Tetragonal Mg4PbP2Bi2 from first principles

Mg4PbP2Bi2 was built from Mg4PbP2As2 (P4/mmm; itself a randomly generated crystal) by replacing As by Bi.

Method
r2SCAN: meta-GGA DFT (VASP), gave the structure
PBEsol: plane-wave DFT (VASP), relaxed for itself
MACE-MPA-0: machine-learned potential, relaxed for itself

Computing times, on virtual CPUs of a shared server
Method | k-points | One run
r2SCAN (VASP) | 7×7×3 | not given
r2SCAN (GPAW) | 7×7×3 | 9.5 min on 6 CPUs
PBEsol (VASP) | 7×7×3 | not given
r2SCAN+D3(BJ) (VASP) | 7×7×3 | not given
MACE-MPA-0 | n/a | under 1 s on 1 CPU
One run is the wall time to compute the 9-atom cell from scratch, at fixed geometry with those k-points, plus any analysis of its bands, orbitals and charges, which differs between methods.

A machine-learned potential finds that this structure, once disturbed, distorts and gains at least 90 meV per atom. The density of states is a broadened average over interpolated bands, and can be 20% or more from the value at the Fermi level itself. The formation energy's elemental references include orthorhombic P.

Structure
The crystal is tetragonal, P4/mmm (No. 123), with a = 4.596 Å, c = 11.762 Å. Its sites are Mg 4i (0, 1/2, 0.1617); P 2h (1/2, 1/2, 0.2493); Bi 1a (0, 0, 0), 1b (0, 0, 1/2); Pb 1d (1/2, 1/2, 1/2).

Properties
Method | Formation energy (eV/atom) | Volume per atom (Å³) | Bulk modulus (GPa) | Density of states at E_F (states/eV per atom)
r2SCAN | −0.261 | 27.61 | n/a | 0.56
PBEsol | −0.158 | 27.19 | n/a | 0.60
MACE-MPA-0 | −0.205 | 28.67 | 42 | n/a

It has no band gap in r2SCAN, and the states at the Fermi level are mainly Bi p.

Stability
At 0 K, MACE-MPA-0 finds a vibration that is very soft or unstable.